Relaxed structures: Cmcm InBr(110) on Cmcm InI(010)

3 cells of InBr(110) on 4 of InI(010), with [1-10] along [101]; the film is strained by +4.3% and −1.1% in the plane and −0.9% along its normal. The learned potential PET-MAD placed the film on the substrate, for up to three pairs of terminations. DFT then relaxed up to 6 Å on each side of the interface, with the rest of the substrate held and the rest of the film rigid, and the same atoms of each slab alone.

The interface (36 Br, 32 I and 68 In atoms), relaxed in r2SCAN+rVV10:
136
Lattice="4.711 4.8519 0 -9.422 9.7038 0 0 0 64" pbc="T T F"
In -3.525 4.851 7.51
In 1.186 4.851 7.51
In -8.236 9.703 7.51
In -3.525 9.703 7.51
I -1.167 2.431 8.083
I -5.878 7.283 8.083
I -1.167 7.283 8.083
I -5.878 12.135 8.083
I -3.53 4.852 10.718
I 1.182 4.852 10.718
I -8.241 9.704 10.718
I -3.53 9.704 10.718
In -1.184 2.416 11.298
In -5.895 7.267 11.298
In -1.184 7.268 11.298
In -5.895 12.119 11.298
In 1.178 2.426 13.813
In -3.533 7.278 13.813
In 1.178 7.278 13.813
In -3.533 12.13 13.813
I -1.178 4.852 14.401
I 3.533 4.852 14.401
I -5.889 9.704 14.401
I -1.178 9.704 14.401
I 1.178 2.426 17.02
I -3.533 7.278 17.02
I 1.178 7.278 17.02
I -3.533 12.13 17.02
In -1.178 4.852 17.608
In 3.533 4.852 17.608
In -5.889 9.704 17.608
In -1.178 9.704 17.608
In -3.533 4.852 20.127
In 1.178 4.852 20.127
In -8.244 9.704 20.127
In -3.533 9.704 20.127
I -1.178 2.426 20.715
I -5.889 7.278 20.715
I -1.178 7.278 20.715
I -5.889 12.13 20.715
I -3.533 4.852 23.335
I 1.178 4.852 23.335
I -8.244 9.704 23.335
I -3.533 9.704 23.335
In -1.178 2.426 23.923
In -5.889 7.278 23.923
In -1.178 7.278 23.923
In -5.889 12.13 23.923
In -3.538 12.105 26.349
In 1.165 2.421 26.368
In -3.53 7.222 26.5
In 1.19 7.241 26.489
I 3.488 4.818 26.973
I -5.836 9.698 26.966
I -1.134 4.867 27.149
I -1.22 9.658 27.126
I 1.166 2.305 29.516
I -3.536 12.207 29.516
I 1.252 7.311 29.735
I -3.593 7.192 29.759
In -5.98 9.599 30.238
In 3.614 4.962 30.258
In -1.196 9.893 30.306
In -1.288 4.752 30.461
In 1.473 3.911 32.542
In -0.911 7.461 32.602
In -3.835 10.581 32.572
Br -0.442 1.708 33.239
Br -6.603 7.864 33.244
Br -3.554 4.706 33.283
Br -5.8 12.201 34.273
Br 0.501 5.809 34.759
Br -2.542 8.897 34.76
In -8.455 9.463 35.333
In -2.121 3.071 35.502
In -5.218 6.249 35.51
In 1.184 3.141 36.612
In -2.009 6.335 36.642
In -5.144 9.629 36.585
Br 3.186 5.134 37.487
Br -3.188 11.669 37.462
Br -0.02 8.392 37.59
Br -0.586 4.602 38.805
Br -3.727 7.837 38.805
Br -6.867 11.071 38.805
In 1.384 6.663 39.828
In -1.757 9.898 39.828
In -4.897 13.132 39.828
In 0.035 1.961 40.686
In -3.105 5.195 40.686
In -6.246 8.43 40.686
Br 2.008 4.024 41.7
Br -1.133 7.258 41.7
Br -4.273 10.493 41.7
Br -1.712 3.443 42.988
Br -4.852 6.678 42.988
Br -7.993 9.912 42.988
In 0.259 5.504 44.011
In -2.882 8.738 44.011
In -6.023 11.973 44.011
In 3.621 5.653 44.869
In 0.48 8.888 44.869
In -2.661 12.123 44.869
Br 0.883 2.865 45.883
Br -2.258 6.099 45.883
Br -5.399 9.334 45.883
Br 1.874 7.136 47.171
Br -1.267 10.37 47.171
Br -4.407 13.605 47.171
In -0.867 4.345 48.195
In -4.008 7.579 48.195
In -7.148 10.814 48.195
In 2.495 4.494 49.052
In -0.645 7.729 49.052
In -3.786 10.964 49.052
Br -0.243 1.705 50.066
Br -3.383 4.94 50.066
Br -6.524 8.175 50.066
Br 0.749 5.977 51.354
Br -2.392 9.211 51.354
Br -5.533 12.446 51.354
In -2.006 3.155 52.285
In -5.147 6.389 52.285
In -8.287 9.624 52.285
In 1.268 3.252 53.449
In -1.873 6.487 53.449
In -5.014 9.722 53.449
Br 3.348 5.404 54.397
Br 0.207 8.638 54.397
Br -2.934 11.873 54.397
Br -0.446 4.789 55.588
Br -3.587 8.023 55.588
Br -6.728 11.258 55.588
In 1.523 6.765 56.465
In -1.617 9.999 56.465
In -4.758 13.234 56.465

The strained slab of Cmcm InBr(110) alone (36 Br and 36 In atoms), relaxed in r2SCAN+rVV10:
72
Lattice="4.711 4.8519 0 -9.422 9.7038 0 0 0 38.4" pbc="T T F"
In 2.328 4.365 7.229
In -0.813 7.597 7.229
In -3.953 10.834 7.228
Br -0.423 1.487 8.07
Br -3.563 4.72 8.07
Br -6.703 7.956 8.07
Br 0.527 5.739 9.268
Br -2.614 8.974 9.266
Br -5.755 12.21 9.268
In -2.101 3.035 10.206
In -5.242 6.269 10.205
In -8.383 9.505 10.206
In 1.158 3.134 11.348
In -1.983 6.368 11.347
In -5.123 9.602 11.347
Br 3.12 5.15 12.268
Br -0.021 8.383 12.267
Br -3.162 11.619 12.267
Br -0.613 4.572 13.56
Br -3.754 7.806 13.56
Br -6.894 11.041 13.56
In 1.357 6.633 14.584
In -1.783 9.867 14.584
In -4.924 13.102 14.584
In 0.008 1.93 15.441
In -3.132 5.165 15.441
In -6.273 8.4 15.441
Br 1.981 3.993 16.455
Br -1.159 7.228 16.455
Br -4.3 10.463 16.455
Br -1.739 3.413 17.743
Br -4.879 6.647 17.743
Br -8.02 9.882 17.743
In 0.232 5.473 18.767
In -2.909 8.708 18.767
In -6.05 11.943 18.767
In 3.594 5.623 19.624
In 0.453 8.858 19.624
In -2.687 12.092 19.624
Br 0.856 2.834 20.638
Br -2.285 6.069 20.638
Br -5.426 9.303 20.638
Br 1.847 7.106 21.926
Br -1.294 10.34 21.926
Br -4.434 13.575 21.926
In -0.894 4.314 22.95
In -4.034 7.549 22.95
In -7.175 10.784 22.95
In 2.469 4.464 23.807
In -0.672 7.699 23.807
In -3.813 10.933 23.807
Br -0.27 1.675 24.822
Br -3.41 4.91 24.822
Br -6.551 8.144 24.822
Br 0.722 5.946 26.11
Br -2.419 9.181 26.11
Br -5.56 12.416 26.11
In -2.033 3.125 27.04
In -5.174 6.359 27.04
In -8.314 9.594 27.04
In 1.241 3.222 28.204
In -1.9 6.457 28.204
In -5.041 9.691 28.204
Br 3.321 5.373 29.152
Br 0.18 8.608 29.152
Br -2.961 11.842 29.152
Br -0.473 4.758 30.343
Br -3.614 7.993 30.343
Br -6.754 11.228 30.343
In 1.496 6.734 31.221
In -1.644 9.969 31.221
In -4.785 13.204 31.221

The interface (36 Br, 32 I and 68 In atoms), relaxed in r2SCAN+rVV10:
136
Lattice="4.711 4.8519 0 -9.422 9.7038 0 0 0 64" pbc="T T F"
In -3.525 4.851 7.518
In 1.186 4.851 7.518
In -8.236 9.703 7.518
In -3.525 9.703 7.518
I -1.167 2.431 8.091
I -5.878 7.283 8.091
I -1.167 7.283 8.091
I -5.878 12.135 8.091
I -3.53 4.852 10.727
I 1.182 4.852 10.727
I -8.241 9.704 10.727
I -3.53 9.704 10.727
In -1.184 2.416 11.306
In -5.895 7.267 11.306
In -1.184 7.268 11.306
In -5.895 12.119 11.306
In 1.178 2.426 13.821
In -3.533 7.278 13.821
In 1.178 7.278 13.821
In -3.533 12.13 13.821
I -1.178 4.852 14.409
I 3.533 4.852 14.409
I -5.889 9.704 14.409
I -1.178 9.704 14.409
I 1.178 2.426 17.029
I -3.533 7.278 17.029
I 1.178 7.278 17.029
I -3.533 12.13 17.029
In -1.178 4.852 17.617
In 3.533 4.852 17.617
In -5.889 9.704 17.617
In -1.178 9.704 17.617
In -3.533 4.852 20.136
In 1.178 4.852 20.136
In -8.244 9.704 20.136
In -3.533 9.704 20.136
I -1.178 2.426 20.724
I -5.889 7.278 20.724
I -1.178 7.278 20.724
I -5.889 12.13 20.724
I -3.533 4.852 23.343
I 1.178 4.852 23.343
I -8.244 9.704 23.343
I -3.533 9.704 23.343
In -1.178 2.426 23.931
In -5.889 7.278 23.931
In -1.178 7.278 23.931
In -5.889 12.13 23.931
In 1.157 2.453 26.408
In -3.512 12.166 26.378
In -3.507 7.263 26.51
In 1.176 7.326 26.523
I 3.477 4.847 26.988
I -5.82 9.746 26.97
I -1.193 9.711 27.1
I -1.145 4.873 27.159
I -3.454 12.293 29.518
I 1.127 2.306 29.602
I -3.553 7.235 29.781
I 1.206 7.36 29.778
In -5.814 9.786 30.113
In 3.486 4.807 30.2
In -1.226 9.839 30.334
In -1.194 4.694 30.371
Br -0.665 1.886 32.911
Br -3.686 4.914 32.924
Br -6.79 8.103 32.939
In -1.793 6.971 33.416
In 1.289 3.844 33.519
In -4.912 10.165 33.526
In -4.646 13.774 34.433
In 1.566 7.249 34.505
In -1.526 10.449 34.5
Br -7.246 11.064 35.4
Br -0.981 4.577 35.514
Br -4.066 7.748 35.476
Br 3.13 5.53 36.802
Br -3.193 12.047 36.775
Br -0.039 8.79 36.858
In 0.354 2.767 37.797
In -2.787 6.002 37.797
In -5.928 9.236 37.797
In 0.575 6.151 38.654
In -2.565 9.386 38.654
In -5.706 12.62 38.654
Br -2.163 3.362 39.669
Br -5.303 6.597 39.669
Br -8.444 9.831 39.669
Br 1.969 4.399 40.957
Br -1.172 7.634 40.957
Br -4.312 10.868 40.957
In -0.772 1.608 41.98
In -3.912 4.843 41.98
In -7.053 8.077 41.98
In -0.55 4.992 42.837
In -3.691 8.227 42.837
In -6.832 11.461 42.837
Br 1.423 7.055 43.852
Br -1.718 10.29 43.852
Br -4.859 13.524 43.852
Br 0.844 3.24 45.14
Br -2.297 6.474 45.14
Br -5.438 9.709 45.14
In 2.814 5.301 46.163
In -0.327 8.535 46.163
In -3.468 11.77 46.163
In -1.676 3.833 47.021
In -4.816 7.068 47.021
In -7.957 10.302 47.021
Br 0.297 5.896 48.035
Br -2.843 9.13 48.035
Br -5.984 12.365 48.035
Br -0.282 2.081 49.323
Br -3.422 5.315 49.323
Br -6.563 8.55 49.323
In 1.688 4.142 50.346
In -1.452 7.376 50.346
In -4.593 10.611 50.346
In 1.91 7.526 51.204
In -1.231 10.76 51.204
In -4.371 13.995 51.204
Br -0.858 4.725 52.237
Br -3.999 7.96 52.237
Br -7.14 11.195 52.237
Br 3.168 5.664 53.558
Br 0.028 8.899 53.558
Br -3.113 12.133 53.558
In 0.466 2.887 54.77
In -2.674 6.122 54.77
In -5.815 9.356 54.77
In 0.825 6.487 55.351
In -2.316 9.722 55.351
In -5.456 12.956 55.351
Br -2.063 3.557 56.416
Br -5.204 6.792 56.416
Br -8.345 10.027 56.416

The strained slab of Cmcm InBr(110) alone (36 Br and 36 In atoms), relaxed in r2SCAN+rVV10:
72
Lattice="4.711 4.8519 0 -9.422 9.7038 0 0 0 38.4" pbc="T T F"
Br -0.381 1.928 7.342
Br -3.518 5.163 7.341
Br -6.663 8.397 7.339
In 1.454 3.841 8.394
In -1.683 7.079 8.392
In -4.828 10.311 8.389
In 1.8 7.421 8.932
In -1.341 10.656 8.931
In -4.482 13.888 8.936
Br -0.921 4.634 10.171
Br -4.061 7.869 10.169
Br -7.201 11.103 10.172
Br 3.129 5.592 11.435
Br -0.012 8.827 11.434
Br -3.151 12.062 11.433
In 0.36 2.778 12.494
In -2.78 6.012 12.494
In -5.921 9.247 12.494
In 0.582 6.162 13.351
In -2.559 9.397 13.351
In -5.699 12.631 13.351
Br -2.156 3.373 14.366
Br -5.297 6.608 14.366
Br -8.438 9.842 14.366
Br 1.976 4.41 15.654
Br -1.165 7.644 15.654
Br -4.306 10.879 15.654
In -0.765 1.619 16.677
In -3.906 4.853 16.677
In -7.046 8.088 16.677
In -0.543 5.003 17.535
In -3.684 8.238 17.535
In -6.825 11.472 17.535
Br 1.429 7.066 18.549
Br -1.711 10.3 18.549
Br -4.852 13.535 18.549
Br 0.85 3.251 19.837
Br -2.29 6.485 19.837
Br -5.431 9.72 19.837
In 2.821 5.312 20.86
In -0.32 8.546 20.86
In -3.461 11.781 20.86
In -1.669 3.844 21.718
In -4.81 7.078 21.718
In -7.95 10.313 21.718
Br 0.304 5.907 22.732
Br -2.837 9.141 22.732
Br -5.977 12.376 22.732
Br -0.275 2.091 24.02
Br -3.416 5.326 24.02
Br -6.556 8.561 24.02
In 1.695 4.152 25.044
In -1.446 7.387 25.044
In -4.586 10.622 25.044
In 1.917 7.537 25.901
In -1.224 10.771 25.901
In -4.365 14.006 25.901
Br -0.852 4.736 26.934
Br -3.992 7.971 26.934
Br -7.133 11.205 26.934
Br 3.175 5.675 28.255
Br 0.034 8.91 28.255
Br -3.106 12.144 28.255
In 0.473 2.898 29.467
In -2.667 6.132 29.467
In -5.808 9.367 29.467
In 0.832 6.498 30.048
In -2.309 9.733 30.048
In -5.45 12.967 30.048
Br -2.057 3.568 31.114
Br -5.197 6.803 31.114
Br -8.338 10.037 31.114
